Relaxed surfaces of MnZnMo3O8 (P63mc)

Miller indices refer to the conventional cell with roughly a = 5.8 Å, c = 10.1 Å. A slab's termination, or an adsorbate's site, needn't be the most stable one. Unless it was free, the lattice is the bulk crystal's, which may come from another functional.

A (0001) slab (8 Mn, 24 Mo, 64 O and 8 Zn atoms, net moment 1.1 μB), relaxed in r2SCAN+U with the first 52 atoms held:
104
Lattice="5.7875 0 0 0 10.0325 0 0 0 34.0998" pbc="T T F"
Mn 2.894 1.67 12.335
Mn 0 6.686 12.335
O 0 0.001 12.947
O 2.894 5.018 12.947
O 1.321 2.582 13.221
O 4.467 2.582 13.221
O 0 4.869 13.222
O 1.573 7.598 13.221
O 4.215 7.598 13.221
O 2.894 9.885 13.222
Mo 0 1.465 14.363
Mo 1.629 4.284 14.364
Mo 4.159 4.284 14.364
Mo 2.894 6.481 14.363
Mo 1.265 9.3 14.364
Mo 4.522 9.3 14.364
O 0 3.343 15.378
O 2.894 8.36 15.378
O 1.452 0.839 15.522
O 4.335 0.839 15.522
O 2.894 3.339 15.525
O 1.442 5.855 15.522
O 4.346 5.855 15.522
O 0 8.355 15.525
Zn 2.894 1.671 16.72
Zn 0 6.688 16.72
Mn 0 3.346 17.38
Mn 2.894 8.362 17.38
O 2.894 5.015 17.992
O 0 10.031 17.992
O 2.894 0.147 18.267
O 1.573 2.434 18.266
O 4.215 2.434 18.266
O 0 5.163 18.267
O 1.321 7.45 18.266
O 4.467 7.45 18.266
Mo 1.265 0.732 19.409
Mo 4.522 0.732 19.409
Mo 2.894 3.551 19.408
Mo 1.629 5.748 19.409
Mo 4.159 5.748 19.409
Mo 0 8.568 19.408
O 2.894 1.673 20.422
O 0 6.689 20.422
O 0 1.677 20.57
O 1.442 4.177 20.567
O 4.346 4.177 20.567
O 2.894 6.694 20.57
O 1.452 9.193 20.567
O 4.335 9.193 20.567
Zn 0 3.345 21.765
Zn 2.894 8.361 21.765
Mn 0 3.355 7.485
Mn 2.894 8.336 7.489
O 0 0.041 7.881
O 2.894 5.018 7.872
O 2.894 0.086 8.287
O 1.54 2.449 8.254
O 4.248 2.449 8.254
O 0 5.132 8.254
O 1.344 7.487 8.255
O 4.443 7.487 8.255
Mo 1.293 0.746 9.3
Mo 4.494 0.746 9.3
Mo 2.894 3.557 9.306
Mo 1.62 5.755 9.307
Mo 4.168 5.755 9.307
Mo 0 8.557 9.315
O 2.894 1.666 10.336
O 0 6.703 10.34
O 0 1.657 10.473
O 1.464 4.193 10.497
O 4.324 4.193 10.497
O 2.894 6.675 10.494
O 1.431 9.211 10.497
O 4.356 9.211 10.497
Zn 0 3.354 11.635
Zn 2.894 8.358 11.635
Mn 2.894 1.627 22.403
Mn 0 6.668 22.393
O 2.894 4.995 23.057
O 0 10.027 23.071
O 1.351 2.56 23.343
O 4.437 2.56 23.343
O 0 4.88 23.348
O 1.55 7.54 23.347
O 4.238 7.54 23.347
O 2.894 9.88 23.338
Mo 0 1.488 24.48
Mo 1.612 4.255 24.471
Mo 4.176 4.255 24.471
Mo 2.894 6.488 24.463
Mo 1.271 9.259 24.481
Mo 4.516 9.259 24.481
O 0 3.345 25.441
O 2.894 8.326 25.428
O 1.371 0.798 25.718
O 4.416 0.798 25.718
O 2.894 3.405 25.708
O 1.507 5.798 25.697
O 4.281 5.798 25.697
O 0 8.468 25.815
Zn 2.894 1.646 26.274
Zn 0 6.703 26.26

A (10-10) slab (8 Mn, 24 Mo, 64 O and 8 Zn atoms, net moment 4 μB), relaxed in r2SCAN+U:
104
Lattice="5.7875 0 0 0 10.0896 0 0 0 34.7932" pbc="T T F"
O 1.466 9.02 6.951
O 4.322 9.02 6.951
Mo 2.894 8.434 7.779
O 2.894 2.057 7.897
Mn 0 10.002 7.97
O 0 1.858 8.245
Zn 0 6.055 8.755
O 1.555 7.093 8.861
O 4.233 7.093 8.861
Mo 1.602 2.824 9.095
Mo 4.185 2.824 9.095
O 0 4.223 9.324
O 2.894 9.323 9.522
O 2.894 4.288 9.728
O 0 9.168 9.91
O 1.44 1.751 10.62
O 4.348 1.751 10.62
Mo 1.613 8.052 10.572
Mo 4.175 8.052 10.572
Mo 2.894 3.041 11.448
Zn 0 0.651 11.482
Mn 0 4.928 11.478
O 2.894 6.89 11.497
O 0 6.966 11.464
O 1.31 9.212 12.251
O 4.478 9.212 12.251
O 1.529 4.22 12.526
O 4.259 4.22 12.526
Mn 2.894 0.01 13.167
O 0 1.896 13.212
Zn 2.894 5.701 13.194
O 2.894 2.008 13.288
Mo 0 8.051 13.383
O 1.457 6.912 14.014
O 4.33 6.912 14.014
Mo 1.261 3.033 14.201
Mo 4.526 3.033 14.201
O 2.894 4.155 14.792
O 0 9.48 14.831
O 0 4.441 14.952
O 2.894 9.205 14.986
Mo 1.266 8.071 15.579
Mo 4.521 8.071 15.579
O 1.448 1.856 15.764
O 4.34 1.856 15.764
Mo 0 3.016 16.394
O 0 6.915 16.531
O 2.894 7.054 16.517
Zn 2.894 0.671 16.569
Mn 2.894 5.052 16.595
O 1.573 9.211 17.279
O 4.215 9.211 17.279
O 1.321 4.166 17.514
O 4.467 4.166 17.514
Mn 0 0.008 18.198
Zn 0 5.715 18.224
O 2.894 1.871 18.262
O 0 2.009 18.276
Mo 2.894 8.06 18.399
O 1.446 6.901 19.03
O 4.342 6.901 19.03
Mo 1.627 3.026 19.214
Mo 4.16 3.026 19.214
O 0 4.16 19.808
O 2.894 9.485 19.841
O 2.894 4.435 19.962
O 0 9.2 20.002
Mo 1.633 8.078 20.592
Mo 4.155 8.078 20.592
O 1.437 1.867 20.78
O 4.351 1.867 20.78
Mo 2.894 3.006 21.41
O 0 7.053 21.505
Zn 0 0.656 21.6
Mn 0 5.054 21.626
O 2.894 6.941 21.581
O 1.365 9.265 22.267
O 4.423 9.265 22.267
O 1.584 4.167 22.542
O 4.204 4.167 22.542
O 0 1.845 23.296
O 2.894 1.921 23.329
Zn 2.894 5.696 23.311
Mo 0 8.086 23.345
Mn 2.894 9.973 23.315
Mo 1.281 3.007 24.221
Mo 4.506 3.007 24.221
O 1.454 6.796 24.173
O 4.333 6.796 24.173
O 2.894 4.123 24.884
O 0 9.332 25.065
O 0 4.278 25.271
O 2.894 9.268 25.469
Mo 1.292 7.869 25.699
Mo 4.496 7.869 25.699
O 1.339 2.049 25.932
O 4.449 2.049 25.932
Zn 2.894 1.01 26.038
O 2.894 6.902 26.549
Mn 2.894 4.957 26.823
O 0 7.101 26.897
Mo 0 3.389 27.014
O 1.428 3.976 27.843
O 4.36 3.976 27.843

A (10-12) slab (8 Mn, 24 Mo, 64 O and 8 Zn atoms), relaxed in r2SCAN+U with the first 38 atoms held:
104
Lattice="5.7875 0 0 0 14.2285 0 0 0 28.9152" pbc="T T F"
O 0 10.852 12.032
Mo 1.629 12.235 11.984
Mo 4.159 12.235 11.984
O 2.894 10.745 12.132
Mn 0 1.139 12.257
O 1.452 4.223 12.725
O 4.335 4.223 12.725
Zn 2.894 2.787 12.979
Mo 1.265 6.153 13.022
Mo 4.522 6.153 13.022
O 1.573 8.163 13.423
O 4.215 8.163 13.423
Mn 0 9.435 13.445
O 1.573 1.153 13.529
O 4.215 1.153 13.529
Mo 2.894 13.784 13.541
O 1.442 12.521 13.915
O 4.346 12.521 13.915
O 2.894 6.097 14.404
O 0 5.996 14.511
Mo 2.894 8.141 15.021
O 0 3.065 15.062
O 2.894 10.177 15.06
O 2.894 2.765 15.151
Zn 0 12.258 15.35
O 0 10.087 15.359
Mo 1.265 1.543 15.541
Mo 4.522 1.543 15.541
O 2.894 0.161 15.589
O 0 0.053 15.689
Mn 2.894 4.676 15.814
O 1.442 7.76 16.282
O 4.346 7.76 16.282
Zn 0 6.324 16.536
Mo 1.629 9.69 16.579
Mo 4.159 9.69 16.579
O 1.321 11.7 16.98
O 4.467 11.7 16.98
O 2.894 13.36 7.304
O 2.894 2.937 7.904
O 2.894 9.724 7.884
O 0 10.056 7.912
Mo 2.894 0.797 8.043
O 0 7.08 8.117
O 0 3.097 8.244
O 2.894 7.241 8.43
Zn 0 5.189 8.501
Mo 1.327 8.563 8.457
Mo 4.461 8.563 8.457
Mn 2.894 11.72 8.505
O 1.337 0.645 9.177
O 4.45 0.645 9.177
Mo 1.555 2.595 9.416
Mo 4.232 2.595 9.416
Zn 0 13.433 9.615
O 1.348 4.649 9.87
O 4.44 4.649 9.87
Mn 2.894 5.95 9.9
O 1.375 11.917 9.918
O 4.413 11.917 9.918
Mo 0 10.31 9.994
O 1.47 8.814 10.299
O 4.317 8.814 10.299
O 0 2.551 10.834
O 2.894 2.554 10.858
Mo 0 4.603 11.489
O 0 6.626 11.494
O 2.894 13.768 11.516
O 0 13.459 11.649
O 2.894 6.523 11.817
Zn 2.894 8.705 11.782
Mn 2.894 12.968 17.017
Mo 0 3.095 17.093
O 1.313 4.677 17.062
O 4.474 4.677 17.062
O 1.463 1.843 17.466
O 4.325 1.843 17.466
O 0 9.61 17.978
O 2.894 9.55 18.051
O 2.894 6.711 18.541
O 0 13.704 18.522
O 0 6.365 18.622
Mo 0 11.656 18.603
O 2.894 13.586 18.915
Zn 2.894 1.619 19.028
Mo 1.632 5.135 19.073
Mo 4.156 5.135 19.073
O 0 3.746 19.182
O 2.894 3.651 19.327
Mn 0 8.247 19.517
O 1.452 11.359 19.879
O 4.336 11.359 19.879
Zn 2.894 9.958 20.029
Mo 1.213 13.362 20.082
Mo 4.575 13.362 20.082
O 1.509 1.008 20.4
O 4.279 1.008 20.4
Mn 0 2.24 20.482
Mo 2.894 6.97 20.456
O 1.648 8.395 20.589
O 4.139 8.395 20.589
O 1.478 5.678 20.893
O 4.309 5.678 20.893
O 0 13.166 21.544

A (11-24) slab (12 Mn, 36 Mo, 96 O and 12 Zn atoms), relaxed in r2SCAN+U with the first 68 atoms held:
156
Lattice="10.0325 0 0 0 15.3552 0 0 0 27.0518" pbc="T T F"
O 3.343 0.95 11.093
O 6.689 8.628 11.093
O 5.015 4.849 11.162
Mo 0.732 7.008 11.16
O 5.018 12.527 11.162
Mo 9.3 14.685 11.16
O 0.147 5.03 11.37
Mo 5.748 6.734 11.399
O 9.885 12.708 11.37
Mo 4.284 14.411 11.399
Zn 6.688 1.832 12.105
O 4.177 7.636 12.149
Zn 3.345 9.51 12.105
O 5.855 15.313 12.149
O 2.434 4.034 12.237
Mo 3.551 5.78 12.23
O 9.193 7.628 12.156
O 7.598 11.711 12.237
Mo 6.481 13.457 12.23
O 0.839 15.306 12.156
O 7.45 3.844 12.402
O 2.582 11.521 12.402
Mn 3.346 2.265 12.602
Mn 6.686 9.943 12.602
O 1.673 6.446 12.994
O 8.36 14.124 12.994
O 10.031 2.668 13.064
Mo 5.748 4.826 13.061
O 6.694 6.543 13.105
O 0.001 10.345 13.064
Mo 4.284 12.504 13.061
O 3.339 14.221 13.105
O 5.163 2.849 13.271
Mo 0.732 4.552 13.3
O 4.869 10.526 13.271
Mo 9.3 12.23 13.3
Zn 8.361 7.328 14.006
Zn 1.671 15.006 14.006
O 7.45 1.852 14.138
Mo 8.568 3.598 14.131
O 4.177 5.447 14.058
O 9.193 5.454 14.051
O 2.582 9.53 14.138
Mo 1.465 11.276 14.131
O 0.839 13.132 14.051
O 5.855 13.124 14.058
O 2.434 1.662 14.304
O 7.598 9.34 14.304
Mn 8.362 0.084 14.503
Mn 1.67 7.762 14.503
O 6.689 4.265 14.896
O 3.343 11.942 14.896
O 5.015 0.487 14.965
Mo 0.732 2.645 14.963
O 1.677 4.362 15.007
O 5.018 8.164 14.965
Mo 9.3 10.323 14.963
O 8.355 12.039 15.007
O 0.147 0.667 15.172
Mo 5.748 2.371 15.202
O 9.885 8.345 15.172
Mo 4.284 10.049 15.202
Zn 3.345 5.147 15.908
Zn 6.688 12.825 15.908
O 4.177 3.273 15.952
O 9.193 3.265 15.959
O 0.839 10.943 15.959
O 5.855 10.951 15.952
O 3.385 5.635 7.115
O 6.648 13.312 7.115
O 4.968 2.436 7.536
O 5.064 10.113 7.536
Mo 4.276 4.298 7.863
Mo 5.756 11.975 7.863
O 6.3 4.561 7.957
O 3.732 12.239 7.957
O 7.85 1.007 8.242
O 2.182 8.684 8.242
Mo 6.808 2.696 8.54
Zn 6.727 6.329 8.513
Mo 3.224 10.374 8.54
Zn 3.305 14.006 8.513
O 2.473 0.397 8.579
O 7.559 8.075 8.579
Mn 3.175 6.944 8.702
Mn 6.857 14.622 8.702
O 3.141 3.368 9.116
O 6.892 11.046 9.116
Mo 4.145 1.502 9.222
O 8.649 3.183 9.223
O 0.057 7.077 9.243
Mo 5.887 9.179 9.222
O 1.384 10.861 9.223
O 9.975 14.754 9.243
O 5.086 7.177 9.444
O 4.946 14.854 9.444
Mo 9.304 1.307 9.591
Mo 0.729 8.985 9.591
O 5.94 2.282 10.131
O 4.093 9.96 10.131
O 0.883 2.168 10.189
O 9.15 9.846 10.19
Mo 1.462 0.283 10.3
Zn 1.768 4.005 10.332
Mo 8.57 7.961 10.3
Zn 8.265 11.682 10.332
O 2.435 6.074 10.44
O 7.476 6.181 10.413
O 7.598 13.751 10.44
O 2.557 13.859 10.413
Mn 8.385 4.416 10.725
Mn 1.648 12.093 10.725
O 8.362 1.098 11.214
O 1.67 8.776 11.214
Mo 3.556 1.417 16.034
O 7.538 7.306 15.972
Mo 6.476 9.094 16.034
O 2.495 14.983 15.972
O 2.557 7.078 16.236
O 7.476 14.756 16.236
Mn 6.644 5.519 16.548
Mn 3.388 13.196 16.548
Mo 5.629 0.366 16.819
O 1.689 2.113 16.81
Mo 4.404 8.043 16.819
O 8.343 9.791 16.81
O 6.702 2.054 16.924
O 3.331 9.731 16.924
O 4.84 6.223 16.975
O 5.192 13.901 16.975
Mo 0.855 0.209 17.113
O 9.94 5.931 17.119
Mo 9.177 7.886 17.113
O 0.093 13.609 17.119
Zn 8.436 2.576 17.735
Zn 1.597 10.253 17.735
O 4.167 1.078 17.824
O 5.866 8.756 17.824
O 9.166 0.736 17.914
O 2.576 4.866 17.907
O 0.866 8.414 17.914
O 7.456 12.544 17.907
Mo 1.655 6.488 17.985
Mo 8.377 14.165 17.985
O 7.529 4.647 18.149
O 2.503 12.324 18.149
Mn 1.527 3.274 18.427
Mn 8.506 10.951 18.427
O 8.332 7.258 18.709
O 1.7 14.936 18.709
Mo 9.063 5.411 18.784
Mo 0.97 13.089 18.784
O 9.7 3.501 18.938
O 0.333 11.178 18.938
O 0.629 5.962 19.634
O 9.404 13.64 19.634
